Relaxed crystal structures

Na3TaNb2O6 (P63/mmc), relaxed in r2SCAN:
{"group": "P6_3/mmc", "cell": {"a": 2.952, "c": 34.572}, "sites": [["Na", "2a", 0, 0, 0], ["Na", "4e", 0, 0, 0.1665], ["Ta", "2d", "1/3", "2/3", 0.75], ["Nb", "4f", "1/3", "2/3", 0.0833], ["O", "4f", "1/3", "2/3", 0.2121], ["O", "4f", "1/3", "2/3", 0.5455], ["O", "4f", "1/3", "2/3", 0.621]]}

Na3TaNb2O6 (P-6m2), relaxed in r2SCAN:
{"group": "P-6m2", "cell": {"a": 2.95, "c": 17.331}, "sites": [["Na", "1a", 0, 0, 0], ["Na", "2g", 0, 0, 0.3335], ["Ta", "1f", "2/3", "1/3", 0.5], ["Nb", "2h", "1/3", "2/3", 0.1674], ["O", "2i", "2/3", "1/3", 0.0921], ["O", "2i", "2/3", "1/3", 0.2427], ["O", "2h", "1/3", "2/3", 0.4244]]}

Na3AlNb2O6 (R-3m), relaxed in r2SCAN:
{"group": "R-3m", "cell": {"a": 2.932, "c": 50.373}, "sites": [["Na", "3a", 0, 0, 0], ["Na", "6c", 0, 0, 0.1146], ["Al", "3b", 0, 0, 0.5], ["Nb", "6c", 0, 0, 0.276], ["O", "6c", 0, 0, 0.3647], ["O", "6c", 0, 0, 0.4167], ["O", "6c", 0, 0, 0.1863]]}

Na2LiTaNb2O6 (P3m1), relaxed in r2SCAN:
{"group": "P3m1", "cell": {"a": 2.933, "c": 16.804}, "sites": [["Li", "1a", 0, 0, 0], ["Na", "1a", 0, 0, 0.3265], ["Na", "1a", 0, 0, 0.6722], ["Nb", "1b", "1/3", "2/3", 0.1547], ["Ta", "1c", "2/3", "1/3", 0.4987], ["Nb", "1c", "2/3", "1/3", 0.8453], ["O", "1c", "2/3", "1/3", 0.0765], ["O", "1c", "2/3", "1/3", 0.2326], ["O", "1b", "1/3", "2/3", 0.4204], ["O", "1b", "1/3", "2/3", 0.577], ["O", "1b", "1/3", "2/3", 0.7674], ["O", "1b", "1/3", "2/3", 0.9235]]}

Na2LiTaNb2O6 (P-6m2), relaxed in r2SCAN:
{"group": "P-6m2", "cell": {"a": 2.933, "c": 16.924}, "sites": [["Li", "1a", 0, 0, 0], ["Na", "2g", 0, 0, 0.329], ["Ta", "1f", "2/3", "1/3", 0.5], ["Nb", "2h", "1/3", "2/3", 0.1584], ["O", "2i", "2/3", "1/3", 0.0809], ["O", "2i", "2/3", "1/3", 0.2358], ["O", "2h", "1/3", "2/3", 0.4222]]}

Na2LiTaNb2O6 (R3m), relaxed in r2SCAN:
{"group": "R3m", "cell": {"a": 2.931, "c": 50.553}, "sites": [["Li", "3a", 0, 0, 0.3333], ["Na", "3a", 0, 0, 0.1105], ["Na", "3a", 0, 0, 0.225], ["Ta", "3a", 0, 0, 0.8345], ["Nb", "3a", 0, 0, 0.3868], ["Nb", "3a", 0, 0, 0.6156], ["O", "3a", 0, 0, 0.694], ["O", "3a", 0, 0, 0.7461], ["O", "3a", 0, 0, 0.4752], ["O", "3a", 0, 0, 0.5273], ["O", "3a", 0, 0, 0.923], ["O", "3a", 0, 0, 0.975]]}

Na2LiTaNb2O6 (P63/mmc), relaxed in r2SCAN:
{"group": "P6_3/mmc", "cell": {"a": 2.934, "c": 33.517}, "sites": [["Li", "2a", 0, 0, 0], ["Na", "4e", 0, 0, 0.1637], ["Ta", "2d", "1/3", "2/3", 0.75], ["Nb", "4f", "1/3", "2/3", 0.0776], ["O", "4f", "1/3", "2/3", 0.2107], ["O", "4f", "1/3", "2/3", 0.5383], ["O", "4f", "1/3", "2/3", 0.6166]]}

Na2LiTaNb2O6 (R3m), relaxed in r2SCAN:
{"group": "R3m", "cell": {"a": 2.943, "c": 51.284}, "sites": [["Li", "3a", 0, 0, 0.0084], ["Na", "3a", 0, 0, 0.1142], ["Na", "3a", 0, 0, 0.2269], ["Ta", "3a", 0, 0, 0.8365], ["Nb", "3a", 0, 0, 0.3906], ["Nb", "3a", 0, 0, 0.6157], ["O", "3a", 0, 0, 0.6979], ["O", "3a", 0, 0, 0.7492], ["O", "3a", 0, 0, 0.4773], ["O", "3a", 0, 0, 0.5285], ["O", "3a", 0, 0, 0.9234], ["O", "3a", 0, 0, 0.9739]]}

Na2LiTaNb2O6 (Cmcm), relaxed in r2SCAN:
{"group": "Cmcm", "cell": {"a": 8.808, "b": 5.085, "c": 33.504}, "sites": [["Li", "4a", 0, 0, 0], ["Li", "8e", 0.3337, 0, 0], ["Na", "8f", 0, 0, 0.1638], ["Na", "16h", 0.3321, 0, 0.1638], ["Ta", "4c", 0, 0.3334, 0.25], ["Nb", "8g", 0.3334, 0.3332, 0.25], ["Ta", "8f", 0, 0.6667, 0.0777], ["Nb", "16h", 0.3334, 0.6667, 0.0776], ["O", "8f", 0, 0.661, 0.2109], ["O", "16h", 0.3361, 0.6694, 0.2109], ["O", "8f", 0, 0.3394, 0.0385], ["O", "16h", 0.3363, 0.3304, 0.0383], ["O", "8f", 0, 0.339, 0.1168], ["O", "16h", 0.3361, 0.3306, 0.1168]]}
